Relaxed surfaces of GaZnNi2 (Fm-3m)

Miller indices refer to the conventional cell with roughly a = 5.7 Å. A slab's termination, or an adsorbate's site, needn't be the most stable one. Unless it was free, the lattice is the bulk crystal's, which may come from another functional.

A (110) slab (5 Ga, 10 Ni and 5 Zn atoms), relaxed in r2SCAN:
20
Lattice="4.0484 0 0 0 5.7253 0 0 0 22.0768" pbc="T T F"
Ga 0 0 6.863
Zn 0 2.863 6.859
Ni 2.024 1.376 7.119
Ni 2.024 4.349 7.119
Ni 0 1.433 9.017
Ga 2.024 2.863 9
Ni 0 4.292 9.017
Zn 2.024 0 9.074
Ga 0 0 11.038
Ni 2.024 1.456 11.038
Zn 0 2.863 11.038
Ni 2.024 4.269 11.038
Zn 2.024 0 13.003
Ni 0 1.433 13.059
Ga 2.024 2.863 13.077
Ni 0 4.292 13.059
Ni 2.024 1.376 14.958
Ni 2.024 4.349 14.958
Ga 0 0 15.214
Zn 0 2.863 15.218

A (110) slab with H added as an adsorbate (10 Ga, 1 H, 20 Ni and 10 Zn atoms), relaxed in r2SCAN with the first 24 atoms held:
41
Lattice="4.0484 5.7253 0 -4.0484 5.7253 0 0 0 22.0768" pbc="T T F"
Ga 0 0 5.613
Zn 0 2.863 5.609
Ga 0 5.725 5.613
Zn 0 8.588 5.609
Ni -2.024 4.349 5.869
Ni 2.024 4.349 5.869
Ni -2.024 7.102 5.869
Ni 2.024 7.102 5.869
Ga -2.024 2.863 7.75
Ga 2.024 2.863 7.75
Ni 0 1.433 7.767
Ni 0 4.292 7.767
Zn -2.024 5.725 7.824
Zn 2.024 5.725 7.824
Ni 0 7.158 7.767
Ni 0 10.018 7.767
Ga 0 0 9.788
Zn 0 2.863 9.788
Ni -2.024 4.269 9.788
Ni 2.024 4.269 9.788
Ga 0 5.725 9.788
Ni -2.024 7.182 9.788
Ni 2.024 7.182 9.788
Zn 0 8.588 9.788
Ni 0.01 1.441 11.805
Ga -2.024 2.863 11.783
Ga 2.024 2.863 11.834
Ni 0.01 4.284 11.805
Zn -2.024 5.692 11.77
Zn 2.024 5.758 11.77
Ni -0.01 7.167 11.805
Ni -0.01 10.009 11.805
Ni 2.024 4.389 13.703
Ni -2.024 7.061 13.703
Ni -2.024 4.248 13.75
Ni 2.024 7.202 13.75
Ga 0 0 13.934
Ga 0 5.725 13.934
Zn 0.075 2.863 13.966
Zn -0.075 8.588 13.966
H -2.024 2.863 14.676

A (110) slab with CH3 added as an adsorbate (1 C, 10 Ga, 3 H, 20 Ni and 10 Zn atoms), relaxed in r2SCAN with the first 24 atoms held:
44
Lattice="4.0484 5.7253 0 -4.0484 5.7253 0 0 0 22.0768" pbc="T T F"
Ga 0 0 5.613
Zn 0 2.863 5.609
Ga 0 5.725 5.613
Zn 0 8.588 5.609
Ni -2.024 4.349 5.869
Ni 2.024 4.349 5.869
Ni -2.024 7.102 5.869
Ni 2.024 7.102 5.869
Ga -2.024 2.863 7.75
Ga 2.024 2.863 7.75
Ni 0 1.433 7.767
Ni 0 4.292 7.767
Zn -2.024 5.725 7.824
Zn 2.024 5.725 7.824
Ni 0 7.158 7.767
Ni 0 10.018 7.767
Ga 0 0 9.788
Zn 0 2.863 9.788
Ni -2.024 4.269 9.788
Ni 2.024 4.269 9.788
Ga 0 5.725 9.788
Ni -2.024 7.182 9.788
Ni 2.024 7.182 9.788
Zn 0 8.588 9.788
Ni 0.041 1.438 11.802
Ga -2.005 2.863 11.807
Ni 0.041 4.288 11.802
Zn -2.003 5.659 11.786
Zn 2.046 5.791 11.786
Ni 0.003 7.164 11.797
Ga -1.993 8.588 11.824
Ni 0.003 10.012 11.797
Ni 2.112 4.406 13.687
Ni -1.936 7.045 13.687
Ni -1.913 4.199 13.82
Ni 2.135 7.252 13.82
Zn 0.215 2.863 13.9
Ga -3.964 5.731 13.894
Ga 0.084 5.72 13.894
Zn -0.014 8.588 13.925
C 1.656 8.588 15.481
H -1.851 3.744 15.862
H 2.198 7.707 15.862
H 0.693 8.588 16.009

A (110) slab with CH3 added as an adsorbate (1 C, 10 Ga, 3 H, 20 Ni and 10 Zn atoms), relaxed in r2SCAN with the first 24 atoms held:
44
Lattice="4.0484 5.7253 0 -4.0484 5.7253 0 0 0 22.0768" pbc="T T F"
Ga 0 0 5.613
Zn 0 2.863 5.609
Ga 0 5.725 5.613
Zn 0 8.588 5.609
Ni -2.024 4.349 5.869
Ni 2.024 4.349 5.869
Ni -2.024 7.102 5.869
Ni 2.024 7.102 5.869
Ga -2.024 2.863 7.75
Ga 2.024 2.863 7.75
Ni 0 1.433 7.767
Ni 0 4.292 7.767
Zn -2.024 5.725 7.824
Zn 2.024 5.725 7.824
Ni 0 7.158 7.767
Ni 0 10.018 7.767
Ga 0 0 9.788
Zn 0 2.863 9.788
Ni -2.024 4.269 9.788
Ni 2.024 4.269 9.788
Ga 0 5.725 9.788
Ni -2.024 7.182 9.788
Ni 2.024 7.182 9.788
Zn 0 8.588 9.788
Ni 0.02 1.434 11.803
Ni 0.02 4.293 11.788
Zn -2.024 5.656 11.796
Zn 2.024 5.794 11.783
Ni -0.02 7.159 11.803
Ga -2.024 8.587 11.822
Ga 2.024 8.585 11.814
Ni -0.02 10.018 11.788
Ni 2.024 4.416 13.683
Ni -2.024 7.047 13.697
Ni 2.024 7.235 13.825
Zn 0.126 2.871 13.891
Ni -2.024 4.155 13.852
Ga -4.039 5.718 13.904
Ga -0.01 5.718 13.904
Zn -0.126 8.596 13.891
C -2.024 2.951 15.543
H 2.024 7.574 15.724
H -1.146 3.313 16.085
H 1.146 9.038 16.085

A (110) slab with CH3 added as an adsorbate (1 C, 10 Ga, 3 H, 20 Ni and 10 Zn atoms), relaxed in r2SCAN with the first 24 atoms held:
44
Lattice="4.0484 5.7253 0 -4.0484 5.7253 0 0 0 22.0768" pbc="T T F"
Ga 0 0 5.613
Zn 0 2.863 5.609
Ga 0 5.725 5.613
Zn 0 8.588 5.609
Ni -2.024 4.349 5.869
Ni 2.024 4.349 5.869
Ni -2.024 7.102 5.869
Ni 2.024 7.102 5.869
Ga -2.024 2.863 7.75
Ga 2.024 2.863 7.75
Ni 0 1.433 7.767
Ni 0 4.292 7.767
Zn -2.024 5.725 7.824
Zn 2.024 5.725 7.824
Ni 0 7.158 7.767
Ni 0 10.018 7.767
Ga 0 0 9.788
Zn 0 2.863 9.788
Ni -2.024 4.269 9.788
Ni 2.024 4.269 9.788
Ga 0 5.725 9.788
Ni -2.024 7.182 9.788
Ni 2.024 7.182 9.788
Zn 0 8.588 9.788
Zn -2.024 5.713 11.737
Ni 0.001 1.435 11.804
Ni 0.006 4.285 11.804
Zn 2.024 5.767 11.808
Ni -0.001 7.16 11.804
Ga -2.024 8.585 11.812
Ga 2.024 8.574 11.825
Ni -0.006 10.011 11.804
Ni -2.024 4.335 13.685
Ni 2.024 4.324 13.698
Ni -2.024 7.078 13.687
Zn 0.049 2.857 13.937
Ga -0.001 5.717 13.902
Ni 2.024 7.224 13.898
Zn -0.049 8.582 13.937
Ga 0.001 11.442 13.902
C 2.024 7.733 15.829
H -1.151 2.559 16.186
H 1.151 8.284 16.186
H 2.024 6.75 16.302
